Relaxed structures from a DFT study of Al substituting for Ni at the asymmetric 35.4° grain boundary (1 -4 1)/(-11 -4 5) (Σ27) in CsCl-type NiAl

They can include metastable forms and reference structures, such as a clean host or a free molecule. Learned potentials proposed many of the starting structures, and made any amorphous part.

A form of the boundary (Al141Ni125), relaxed in r2SCAN:
266
Lattice="9.498 0 -0.0002 -4.3173 10.99 -0.0071 -0.1448 3.4499 31.3719" pbc="T T T"
Al 0.848 1.862 0.017
Ni 5.585 1.862 0.041
Ni -2.159 5.495 0
Al 2.59 5.495 0
Ni -2.983 8.104 0.634
Al 1.755 8.108 0.63
Ni 3.014 0.841 0.665
Al 7.754 0.821 0.684
Al -0.001 4.497 0.671
Ni 4.723 4.486 0.723
Al -0.841 7.1 1.312
Ni -3.885 10.786 1.32
Al 0.852 10.798 1.342
Ni 2.134 3.492 1.39
Al 6.883 3.495 1.4
Ni 3.884 7.081 1.374
Ni -0.442 2.49 2.041
Al 6.049 6.09 2.047
Ni 3.029 9.724 1.998
Al -1.711 9.765 1.973
Al 4.28 2.455 2.083
Ni 1.312 6.088 2.052
Ni 0.452 8.717 2.594
Al 5.224 8.706 2.62
Al 1.719 1.452 2.704
Ni 6.457 1.462 2.703
Ni -1.266 5.119 2.719
Al 3.446 5.067 2.754
Al 8.615 0.435 3.314
Ni -2.1 7.695 3.34
Ni 3.839 0.416 3.413
Al 0.844 4.067 3.427
Al 2.577 7.721 3.395
Ni 5.557 4.094 3.47
Al 1.716 10.346 3.962
Ni -3.057 10.383 3.952
Al 7.76 3.112 4.084
Al 0.098 6.747 4.09
Ni 4.735 6.685 4.098
Ni 2.988 3.062 4.209
Al -0.885 9.363 4.622
Ni 3.979 9.358 4.552
Ni 0.379 2.033 4.711
Al 5.143 2.06 4.75
Al 6.905 5.644 4.744
Ni 2.17 5.613 4.752
Ni 7.329 1.064 5.335
Al 6.083 8.405 5.332
Al 2.51 0.936 5.478
Ni -0.328 4.753 5.533
Al 4.27 4.73 5.664
Ni -1.309 7.254 5.912
Ni 0.471 11.003 5.926
Al 3.381 7.326 6.001
Al 5.182 10.983 6.024
Ni 6.397 3.619 6.129
Al 1.699 3.578 6.224
Al 2.715 9.932 6.434
Al 0.389 8.661 6.732
Al 8.576 2.617 6.774
Ni 5.806 6.507 6.77
Ni 3.814 2.487 6.853
Al 1.214 6.098 7.141
Al 5.999 1.58 7.484
Al -1.652 5.375 7.476
Al -2.116 8.341 7.797
Al 4.722 8.551 7.964
Al -0.922 11.146 7.975
Ni 3.813 6.201 8.149
Ni 2.315 8.137 8.063
Ni -3.297 10.462 8.08
Al 5.18 4.164 8.233
Ni 1.303 10.334 8.189
Ni 0.285 4.074 8.257
Al 1.542 1.939 8.48
Al 3.589 10.864 8.855
Al 2.464 4.58 9.288
Al 5.977 6.571 9.312
Al 0.107 8.609 9.304
Ni 3.812 2.451 9.572
Al 8.513 2.489 9.636
Ni 7.321 4.594 9.64
Al 0.797 11.417 10.105
Al -2.704 9.347 10.181
Ni -4.005 11.497 10.162
Al 3.29 7.208 10.267
Ni 2.129 9.37 10.341
Ni 4.591 5.019 10.508
Al -0.032 5.194 10.466
Ni -1.471 7.253 10.458
Ni 1.214 3.014 10.736
Al 5.955 2.959 10.769
Al -1.777 11.872 11.008
Ni 3.006 11.839 11.125
Al 4.289 9.737 11.342
Ni -0.503 9.719 11.436
Ni 5.532 7.617 11.526
Al 0.811 7.615 11.593
Ni 2.084 5.489 11.723
Al 6.801 5.535 11.764
Al 3.367 3.416 11.884
Ni 8.126 3.445 11.9
Ni 4.693 1.371 12.205
Al -0.052 1.398 12.265
Ni -3.06 10.272 12.426
Al 1.671 10.233 12.511
Ni 2.987 8.101 12.586
Al -1.828 8.124 12.695
Ni -0.522 6.013 12.831
Al 4.225 6.002 12.829
Al 0.772 3.919 13.048
Ni 5.5 3.907 13.051
Ni 2.112 1.839 13.309
Al 6.835 1.834 13.321
Al -0.926 10.728 13.59
Ni 3.833 10.734 13.588
Ni 0.35 8.608 13.818
Al 5.109 8.609 13.786
Al 1.654 6.495 13.989
Ni 6.373 6.489 13.991
Ni 2.92 4.384 14.184
Al 7.679 4.394 14.189
Al 4.243 2.291 14.439
Ni 8.97 2.317 14.444
Al -3.513 11.193 14.684
Ni 1.234 11.187 14.723
Ni -2.236 9.093 14.92
Al 2.537 9.07 14.906
Al -0.944 6.963 15.12
Ni 3.814 6.966 15.122
Ni 0.347 4.854 15.316
Al 5.096 4.859 15.315
Al 1.643 2.761 15.552
Ni 6.399 2.76 15.552
Ni -1.364 11.66 15.822
Al 3.392 11.659 15.822
Al -0.06 9.56 16.059
Ni 4.688 9.566 16.059
Ni 1.221 7.453 16.252
Al 5.979 7.456 16.254
Al 2.498 5.349 16.468
Ni 7.271 5.326 16.455
Ni 3.802 3.233 16.652
Al 8.549 3.227 16.69
Ni -3.935 12.102 16.93
Al 0.792 12.128 16.935
Al -2.644 10.025 17.185
Ni 2.115 10.035 17.19
Ni -1.338 7.93 17.384
Al 3.381 7.925 17.385
Al -0.074 5.81 17.588
Ni 4.685 5.812 17.556
Ni 1.202 3.685 17.786
Al 5.961 3.691 17.785
Al -1.8 12.585 18.053
Ni 2.923 12.58 18.066
Ni -0.465 10.513 18.323
Al 4.263 10.5 18.326
Al 0.81 8.417 18.545
Ni 5.558 8.407 18.543
Al 6.863 6.295 18.679
Ni 2.048 6.319 18.788
Ni 8.095 4.148 18.948
Al 3.365 4.186 18.864
Al 5.088 13.021 19.109
Ni 0.342 13.048 19.169
Ni -3.091 10.974 19.474
Al 1.668 11.003 19.49
Al -1.766 8.884 19.611
Ni 2.951 8.93 19.651
Ni -0.496 6.802 19.848
Al 4.225 6.804 19.781
Ni 5.539 4.701 19.938
Al 0.746 4.683 20.032
Ni 2.029 2.581 20.249
Al 6.812 2.547 20.366
Ni 3.821 11.406 20.638
Al -0.92 11.461 20.606
Ni 6.506 7.166 20.916
Al 5.067 9.226 20.908
Ni 0.444 9.4 20.866
Ni 2.906 5.049 21.033
Al 1.745 7.211 21.108
Ni 9.04 2.923 21.212
Al 7.739 5.072 21.193
Al 4.238 3.003 21.269
Ni -2.286 9.826 21.734
Al -3.478 11.93 21.738
Ni 1.223 11.969 21.802
Al 4.928 5.811 22.07
Al -0.942 7.848 22.062
Al 2.571 9.839 22.086
Al 1.446 3.555 22.519
Al 3.493 12.48 22.894
Al -0.145 10.255 23.141
Ni 4.75 10.346 23.117
Ni 3.732 4.085 23.185
Ni 1.222 8.219 23.225
Ni 8.332 3.957 23.294
Ni 2.72 6.282 23.311
Al 5.957 3.273 23.4
Al 0.313 5.868 23.41
Al 7.151 6.078 23.577
Al 6.687 9.045 23.898
Al -0.964 12.84 23.89
Al 3.821 8.321 24.233
Ni 1.221 11.933 24.521
Al 4.646 5.758 24.642
Ni -0.771 7.912 24.604
Al -3.54 11.802 24.6
Al 2.32 4.488 24.94
Al 3.336 10.842 25.15
Ni -1.362 10.8 25.245
Al -0.147 3.437 25.35
Ni 4.564 3.417 25.448
Al 1.654 7.094 25.373
Ni 6.344 7.165 25.462
Al 0.765 9.69 25.71
Ni 5.363 9.667 25.841
Al 2.525 13.483 25.897
Al -1.047 6.015 26.042
Ni -2.294 13.355 26.039
Al -1.87 8.775 26.63
Ni 2.865 8.807 26.622
Al -0.108 12.359 26.624
Ni 4.656 12.387 26.663
Ni 1.056 5.062 26.823
Al 5.92 5.057 26.752
Ni 2.047 11.357 27.165
Ni 0.3 7.734 27.276
Al 4.937 7.673 27.284
Al -2.725 11.307 27.29
Ni 8.092 4.037 27.422
Al 3.319 4.074 27.412
Ni -0.522 10.325 27.904
Al 4.191 10.352 27.947
Al 2.458 6.699 27.979
Ni 7.135 6.725 28.034
Ni 1.197 14.004 27.961
Al -3.58 13.985 28.06
Al 1.589 9.352 28.62
Ni 6.301 9.3 28.656
Ni -1.422 12.957 28.671
Al 3.316 12.967 28.67
Al -0.189 5.714 28.754
Ni 4.583 5.702 28.78
Al -1.014 8.329 29.327
Ni 3.723 8.332 29.322
Ni 5.477 11.93 29.333
Al 0.756 11.965 29.291
Ni 2.006 4.695 29.376
Al 6.746 4.654 29.401
Al 4.183 3.621 30.032
Ni 1.151 7.339 30
Al -1.848 10.925 29.974
Ni 2.901 10.927 29.984
Ni 8.92 3.633 30.054
Al 5.876 7.319 30.063
Al 3.28 6.312 30.744
Ni 8.018 6.316 30.74
Ni 0.312 9.934 30.651
Al 5.036 9.922 30.703
Al -2.719 13.598 30.69
Ni 2.021 13.579 30.709
Ni -0.55 12.557 31.333
Al 4.187 12.557 31.357

A form of the boundary (Al143Ni127), relaxed in r2SCAN:
270
Lattice="9.498 0 0.0071 -4.3173 10.99 -0.0008 0.0179 4.2388 31.7461" pbc="T T T"
Al 0.848 1.841 0.009
Ni 5.583 1.838 0.02
Ni -2.159 5.495 0
Al 2.59 5.495 0
Ni -2.993 8.117 0.645
Ni 3.017 0.825 0.673
Al 7.759 0.827 0.674
Al -0.008 4.492 0.678
Ni 4.731 4.466 0.707
Al 1.743 8.133 0.656
Al -0.839 7.115 1.325
Ni 3.911 7.09 1.329
Ni -3.873 10.796 1.341
Ni 2.136 3.467 1.354
Al 6.881 3.471 1.377
Al 0.846 10.794 1.37
Ni -0.435 2.472 2.045
Ni 1.307 6.081 2.042
Al 6.061 6.093 2.033
Al -1.7 9.767 2.022
Ni 3.036 9.782 2.008
Al 4.282 2.434 2.087
Al 5.217 8.735 2.643
Al 1.726 1.45 2.726
Ni 6.474 1.45 2.712
Al 3.45 5.048 2.714
Ni -1.282 5.09 2.697
Ni 0.456 8.715 2.692
Ni -2.096 7.722 3.344
Al 2.652 7.713 3.287
Al 0.857 4.067 3.408
Al 4.32 11.419 3.351
Ni 5.581 4.078 3.451
Ni -0.502 11.383 3.49
Ni 4.744 6.673 4.027
Ni -3.025 10.398 4.01
Al 1.711 10.401 3.995
Al 7.761 3.098 4.075
Al -0.004 6.684 4.066
Ni 2.964 3.073 4.22
Ni 3.958 9.355 4.646
Al 5.123 2.038 4.746
Ni 2.183 5.684 4.704
Al 6.905 5.689 4.745
Ni 0.404 2.057 4.758
Al -0.799 9.319 4.826
Ni 1.437 8.264 5.173
Al 6.078 8.322 5.254
Ni 7.348 1.088 5.35
Ni -0.392 4.66 5.469
Al 4.29 4.751 5.549
Al 2.507 0.988 5.581
Al 5.177 10.985 6.04
Ni 6.345 3.622 6.062
Ni -1.341 7.232 6.121
Al 3.505 7.312 6.065
Ni 0.431 11.09 6.075
Al 1.717 3.728 6.248
Al 2.587 9.976 6.473
Al 1.034 6.339 6.746
Ni 5.751 6.532 6.834
Al 8.678 2.59 6.869
Ni 3.849 2.673 6.872
Ni 0.297 8.73 7.234
Al 7.628 5.068 7.342
Al -1.993 9.181 7.421
Al 6.052 1.763 7.497
Al 4.886 8.878 7.824
Al -0.825 11.583 8.149
Ni -3.306 10.94 8.186
Ni 0.297 4.488 8.306
Al 5.109 4.478 8.271
Ni 1.439 10.603 8.335
Ni 3.928 6.717 8.434
Al 2.221 8.291 8.514
Al -0.679 6.94 8.581
Al 1.636 2.391 8.656
Al 3.686 11.233 8.949
Al 2.483 5.07 9.442
Al 6.097 7.061 9.426
Al -0.07 9.298 9.53
Ni 3.877 2.853 9.702
Ni 7.459 5.097 9.73
Al 8.571 2.906 9.758
Al 0.934 11.835 10.221
Al -2.681 9.743 10.278
Ni -3.933 11.907 10.315
Ni 2.193 9.73 10.542
Ni 4.707 5.401 10.604
Al 3.52 7.584 10.639
Ni -1.373 7.638 10.73
Al 0.054 5.512 10.788
Ni 1.306 3.399 10.896
Al 6.054 3.382 10.88
Al -1.688 12.269 11.166
Ni 3.091 12.258 11.282
Al 4.37 10.159 11.521
Al 0.907 8.021 11.734
Ni -0.435 10.153 11.653
Ni 5.68 8.065 11.756
Ni 2.177 5.88 11.921
Al 6.871 5.925 11.931
Al 3.464 3.822 12.028
Ni 8.199 3.841 12.055
Ni 4.786 1.771 12.343
Al 0.034 1.802 12.433
Ni -2.97 10.687 12.591
Al 1.756 10.659 12.703
Ni 3.075 8.539 12.826
Al -1.722 8.559 12.931
Ni -0.442 6.44 13.049
Al 4.329 6.402 13.014
Al 0.856 4.314 13.234
Ni 5.586 4.291 13.201
Ni 2.201 2.244 13.477
Al 6.92 2.234 13.493
Al -0.834 11.15 13.791
Ni 3.928 11.142 13.768
Ni 0.457 9.028 14.011
Al 5.213 9.031 13.99
Al 1.745 6.903 14.172
Ni 6.47 6.893 14.167
Ni 3.017 4.782 14.349
Al 7.764 4.786 14.355
Al 4.34 2.691 14.601
Ni 9.057 2.708 14.627
Al -3.418 11.603 14.868
Ni 1.332 11.598 14.932
Ni -2.132 9.518 15.141
Al 2.634 9.488 15.115
Al -0.849 7.38 15.318
Ni 3.909 7.372 15.299
Ni 0.427 5.26 15.481
Al 5.185 5.257 15.482
Al 1.732 3.172 15.729
Ni 6.493 3.156 15.736
Ni -1.271 12.08 16.009
Al 3.49 12.064 16.016
Al 0.037 9.978 16.263
Ni 4.796 9.976 16.264
Ni 1.314 7.863 16.446
Al 6.072 7.856 16.427
Al 2.588 5.748 16.63
Ni 7.354 5.718 16.604
Ni 3.89 3.638 16.813
Al 8.641 3.633 16.877
Ni -3.834 12.527 17.118
Al 0.883 12.545 17.144
Al -2.542 10.449 17.39
Ni 2.205 10.454 17.396
Ni -1.248 8.342 17.578
Al 3.478 8.332 17.573
Ni 4.765 6.208 17.734
Al 0.01 6.205 17.755
Ni 1.294 4.094 17.977
Al 6.056 4.086 17.954
Al -1.698 13.002 18.252
Ni 3.021 12.992 18.269
Ni -0.364 10.945 18.544
Al 4.366 10.921 18.511
Al 0.893 8.833 18.732
Ni 5.664 8.796 18.697
Al 6.944 6.677 18.814
Ni 2.147 6.697 18.919
Al 3.466 4.577 19.043
Ni 8.193 4.548 19.154
Al 5.188 13.433 19.312
Ni 0.437 13.465 19.403
Ni -2.977 11.394 19.69
Al 1.759 11.413 19.717
Al -1.648 9.311 19.814
Ni 3.046 9.356 19.824
Ni -0.457 7.171 19.99
Al 4.316 7.214 20.012
Ni 5.657 5.082 20.092
Al 0.852 5.077 20.224
Ni 2.132 2.978 20.463
Al 6.911 2.967 20.579
Ni 3.916 11.836 20.849
Al -0.832 11.853 20.865
Ni 6.595 7.598 21.015
Al 5.168 9.724 20.958
Al 1.702 7.652 21.106
Ni 0.516 9.835 21.141
Ni 3.029 5.506 21.204
Ni 9.155 3.328 21.43
Al 4.288 3.4 21.524
Al 7.903 5.493 21.467
Ni -2.237 10.139 22.016
Al -3.348 12.33 21.987
Ni 1.346 12.383 22.043
Al 5.292 5.938 22.215
Al -0.875 8.175 22.319
Al 2.739 10.166 22.303
Al 1.536 4.003 22.796
Al 3.586 12.845 23.089
Al 3.001 6.944 23.231
Al 5.902 8.295 23.164
Ni 1.294 8.519 23.311
Ni 3.783 4.633 23.411
Ni 4.925 10.748 23.439
Al 0.114 10.757 23.474
Al 6.047 3.653 23.596
Ni 8.529 4.295 23.559
Al 0.336 6.358 23.921
Al -0.83 13.473 24.249
Al 7.215 6.054 24.324
Al -2.406 10.168 24.403
Ni 4.925 6.506 24.511
Ni -0.528 8.703 24.912
Al -3.456 12.646 24.876
Ni 1.373 12.563 24.873
Al 4.188 8.896 24.999
Al 2.635 5.26 25.272
Al 3.505 11.507 25.497
Ni 6.563 8.004 25.624
Ni 4.792 4.146 25.67
Al 0.046 4.251 25.705
Al 1.717 7.923 25.68
Ni -1.123 11.613 25.683
Al 0.932 10.484 26.196
Al 2.715 14.248 26.164
Ni 5.614 10.576 26.276
Ni -2.125 14.148 26.395
Al -0.856 6.913 26.491
Ni 3.785 6.972 26.572
Al 6.021 5.917 26.919
Al -1.683 9.546 27
Ni 3.039 9.552 27.041
Al 0.099 13.198 26.999
Ni 4.818 13.179 26.987
Ni 1.264 5.881 27.099
Ni 2.258 12.162 27.525
Al 3.512 4.835 27.75
Ni 8.247 4.838 27.735
Ni 0.478 8.563 27.718
Al 5.226 8.552 27.679
Al -2.539 12.138 27.67
Ni 5.725 3.852 28.255
Ni -0.359 11.157 28.294
Al 4.366 11.168 28.337
Al 0.902 3.817 28.394
Ni 7.319 7.514 28.401
Al 2.57 7.523 28.458
Ni 6.505 10.146 29.048
Al 1.773 10.187 29.031
Ni -1.251 13.785 29.033
Al 3.496 13.786 29.019
Al 0.005 6.5 29.102
Ni 4.767 6.521 29.053
Ni 2.186 5.453 29.737
Al 6.922 5.468 29.723
Al -0.839 9.143 29.712
Ni 3.915 9.155 29.703
Al 0.94 12.801 29.658
Ni 5.657 12.764 29.7
Al 4.376 4.442 30.376
Ni 9.096 4.44 30.405
Ni 1.311 8.146 30.417
Al 6.061 8.12 30.42
Al -1.659 11.765 30.368
Ni 3.087 11.768 30.391
Ni 0.491 10.77 31.038
Al 3.48 7.103 31.089
Ni 8.215 7.118 31.1
Al 5.23 10.743 31.067
Al -2.537 14.409 31.071
Ni 2.206 14.41 31.072
Ni -0.36 13.398 31.726
Al 4.374 13.395 31.736

A form of the boundary (Al143Ni127), relaxed in r2SCAN:
270
Lattice="9.498 0 0.0042 -4.3173 10.99 -0.0052 -0.2129 3.7946 31.7562" pbc="T T T"
Al 0.848 1.843 0.014
Ni 5.592 1.857 0.021
Ni -2.159 5.495 0
Al 2.59 5.495 0
Ni -2.996 8.113 0.635
Al 1.76 8.112 0.627
Ni 3.018 0.833 0.681
Al 7.768 0.811 0.677
Al -0.001 4.49 0.68
Ni 4.736 4.488 0.709
Al -0.847 7.097 1.317
Al 0.865 10.796 1.337
Ni 2.13 3.486 1.379
Al 6.885 3.484 1.39
Ni 3.892 7.103 1.361
Ni -3.878 10.782 1.358
Al 6.044 6.096 2.044
Ni 3.033 9.733 2.02
Al -1.717 9.763 1.987
Ni -0.446 2.468 2.052
Al 4.295 2.466 2.072
Ni 1.309 6.101 2.071
Ni 0.478 8.704 2.59
Al 1.726 1.449 2.717
Ni 6.481 1.445 2.696
Ni -1.286 5.101 2.717
Al 3.447 5.08 2.724
Al 5.222 8.718 2.658
Ni -2.099 7.668 3.341
Ni 3.883 0.439 3.377
Al 8.638 0.414 3.353
Al 0.842 4.065 3.41
Al 2.579 7.731 3.41
Ni 5.562 4.103 3.465
Ni -3.03 10.383 4.019
Al 1.731 10.365 3.986
Al 7.737 3.093 4.084
Al 0.059 6.722 4.095
Ni 4.712 6.691 4.085
Ni 2.999 3.113 4.189
Al -0.783 9.324 4.527
Ni 3.965 9.346 4.649
Ni 0.377 2.059 4.733
Al 5.167 2.064 4.742
Ni 2.169 5.624 4.742
Al 6.88 5.665 4.765
Al 6.079 8.33 5.317
Ni 7.359 1.048 5.356
Al 2.567 1.068 5.414
Ni -0.417 4.67 5.463
Al 4.283 4.734 5.62
Ni -1.321 7.251 6.017
Ni 0.45 11.04 5.982
Al 3.394 7.303 6.051
Al 5.248 10.999 6.109
Ni 6.387 3.637 6.156
Al 1.69 3.588 6.257
Ni -1.993 9.927 6.403
Al 2.659 9.953 6.49
Al 8.606 2.609 6.841
Al 1.028 6.126 6.826
Ni 3.885 2.589 6.854
Ni 5.72 6.499 6.856
Al 0.167 8.819 6.929
Al 6.033 1.619 7.502
Al 7.723 5.273 7.453
Al 4.743 8.691 7.907
Al -2.197 8.258 8.031
Al -0.905 11.404 8.05
Ni 0.254 4.233 8.331
Al 5.126 4.302 8.299
Ni 1.342 10.383 8.302
Ni -3.354 10.586 8.321
Ni 3.8 6.483 8.383
Al 2.057 8.036 8.54
Ni -0.295 6.864 8.596
Al 1.478 2.104 8.664
Al 3.603 11.005 8.989
Al 2.394 4.804 9.431
Al 5.89 6.737 9.535
Al -0.155 9.088 9.587
Ni 3.768 2.613 9.671
Al 8.467 2.673 9.768
Ni 7.302 4.801 9.764
Al 0.804 11.595 10.209
Al -2.796 9.52 10.414
Ni -4.051 11.675 10.351
Ni 2.098 9.508 10.537
Ni 4.537 5.123 10.62
Al 3.408 7.346 10.64
Al -0.059 5.359 10.651
Ni -1.557 7.429 10.66
Al 5.934 3.133 10.898
Ni 1.18 3.188 10.895
Al -1.804 12.039 11.158
Ni 2.971 12.016 11.282
Al 4.25 9.925 11.559
Al 0.786 7.796 11.727
Ni -0.532 9.949 11.699
Ni 5.546 7.825 11.806
Ni 2.055 5.647 11.924
Al 6.767 5.699 11.944
Al 3.334 3.569 12.038
Ni 8.098 3.629 12.05
Ni 4.671 1.522 12.347
Al -0.091 1.58 12.446
Al 1.652 10.422 12.713
Ni -3.093 10.472 12.651
Ni 2.957 8.291 12.831
Al -1.829 8.314 12.914
Ni -0.532 6.194 13.009
Al 4.205 6.157 13.029
Al 0.738 4.085 13.219
Ni 5.463 4.051 13.202
Ni 2.077 2.004 13.478
Al 6.805 2.007 13.489
Al -0.949 10.918 13.822
Ni 3.811 10.92 13.792
Ni 0.344 8.793 14.02
Al 5.091 8.801 14.018
Al 1.628 6.669 14.172
Ni 6.35 6.669 14.181
Ni 2.888 4.54 14.352
Al 7.646 4.566 14.351
Al 4.216 2.456 14.606
Ni 8.933 2.491 14.625
Al -3.538 11.376 14.896
Ni 1.22 11.37 14.942
Al 2.516 9.259 15.122
Ni -2.249 9.276 15.153
Al -0.965 7.141 15.304
Ni 3.784 7.146 15.322
Ni 0.315 5.022 15.475
Al 5.061 5.028 15.483
Al 1.61 2.931 15.73
Ni 6.369 2.93 15.724
Ni -1.387 11.845 16.033
Al 3.372 11.844 16.028
Al -0.079 9.747 16.274
Ni 4.667 9.753 16.282
Ni 1.198 7.629 16.436
Al 5.947 7.634 16.453
Al 2.466 5.516 16.635
Ni 7.23 5.499 16.604
Ni 3.761 3.405 16.815
Al 8.52 3.399 16.862
Ni -3.951 12.284 17.133
Al 0.765 12.319 17.152
Al -2.664 10.209 17.406
Ni 2.094 10.235 17.405
Ni -1.368 8.106 17.576
Al 3.354 8.106 17.585
Al -0.109 5.974 17.74
Ni 4.638 5.982 17.738
Al 5.931 3.857 17.936
Ni 1.171 3.855 17.966
Al -1.823 12.768 18.268
Ni 2.905 12.771 18.279
Al 4.244 10.69 18.539
Ni -0.481 10.724 18.555
Al 0.777 8.618 18.729
Ni 5.514 8.581 18.749
Al 6.811 6.461 18.844
Ni 2.025 6.484 18.927
Al 3.33 4.353 19.045
Ni 8.075 4.303 19.106
Al 5.073 13.195 19.311
Ni 0.311 13.253 19.411
Ni -3.116 11.146 19.708
Al 1.648 11.206 19.72
Al -1.785 9.076 19.814
Ni 2.926 9.128 19.834
Ni -0.564 6.95 19.952
Al 4.196 6.979 20.03
Ni 5.514 4.826 20.058
Al 0.732 4.85 20.198
Ni 2.011 2.759 20.475
Al 6.786 2.736 20.599
Al -0.952 11.642 20.86
Ni 3.801 11.587 20.863
Ni 6.539 7.346 21.098
Al 1.574 7.429 21.117
Al 5.041 9.416 21.107
Ni 0.444 9.651 21.137
Ni 2.884 5.266 21.22
Al 7.777 5.255 21.344
Ni 9.032 3.1 21.406
Al 4.178 3.18 21.548
Ni -2.32 9.974 21.993
Al -3.485 12.102 21.989
Ni 1.214 12.162 22.086
Al 5.137 5.687 22.17
Al -0.908 8.038 22.223
Al 2.587 9.971 22.327
Al 1.379 3.77 22.769
Al 3.504 12.671 23.094
Al 2.925 6.739 23.217
Ni 5.276 7.911 23.161
Ni 8.335 4.189 23.437
Ni 1.182 8.292 23.374
Ni 4.728 10.542 23.427
Ni 3.64 4.392 23.455
Al -0.144 10.473 23.459
Al 5.887 3.371 23.707
Al 7.179 6.517 23.727
Al 0.239 6.084 23.85
Al -2.741 9.502 24.305
Al -1.051 13.156 24.256
Al 4.815 5.956 24.828
Ni -0.738 8.276 24.901
Al 3.954 8.649 24.931
Al -3.625 12.166 24.917
Ni 1.097 12.186 24.904
Al 2.323 4.822 25.268
Ni 6.975 4.848 25.354
Al 3.292 11.187 25.5
Al -0.266 3.776 25.648
Ni -1.405 11.138 25.602
Al 1.588 7.472 25.706
Ni 6.303 7.524 25.74
Ni 4.532 3.735 25.775
Al 0.699 10.04 26.138
Ni 5.399 10.105 26.294
Al 2.415 13.707 26.343
Al -1.097 6.445 26.44
Ni -2.377 13.727 26.402
Al -1.898 9.11 26.993
Ni 2.813 9.151 27.015
Al -0.185 12.711 27.015
Ni 4.605 12.716 27.024
Ni 1.017 5.429 27.108
Al 5.765 5.45 27.23
Ni 1.983 11.662 27.569
Ni 8.011 4.392 27.738
Ni 0.269 8.084 27.672
Al 4.922 8.053 27.662
Al -2.755 11.682 27.674
Al 3.251 4.41 27.772
Al 2.403 7.044 28.347
Ni -0.58 10.672 28.292
Al 4.14 10.71 28.347
Ni 7.08 7.107 28.417
Ni 1.099 14.336 28.38
Al -3.656 14.361 28.404
Al 1.534 9.695 29.033
Ni 6.268 9.674 29.04
Al 3.256 13.326 29.041
Al -0.24 6.057 29.099
Ni -1.499 13.33 29.061
Ni 4.504 6.071 29.167
Ni 1.949 5.042 29.738
Al -1.062 8.679 29.713
Ni 3.673 8.674 29.686
Al 0.687 12.309 29.686
Ni 5.428 12.307 29.705
Al 6.699 5.012 29.77
Al 4.117 3.979 30.42
Ni 8.859 3.993 30.399
Ni 1.09 7.672 30.396
Al 5.829 7.678 30.44
Al -1.903 11.291 30.367
Ni 2.852 11.289 30.378
Ni 0.246 10.287 31.048
Al 3.222 6.663 31.131
Ni 7.978 6.662 31.122
Al 4.983 10.285 31.077
Ni 1.963 13.942 31.077
Al -2.786 13.964 31.08
Ni -0.61 12.918 31.736
Al 4.134 12.932 31.744
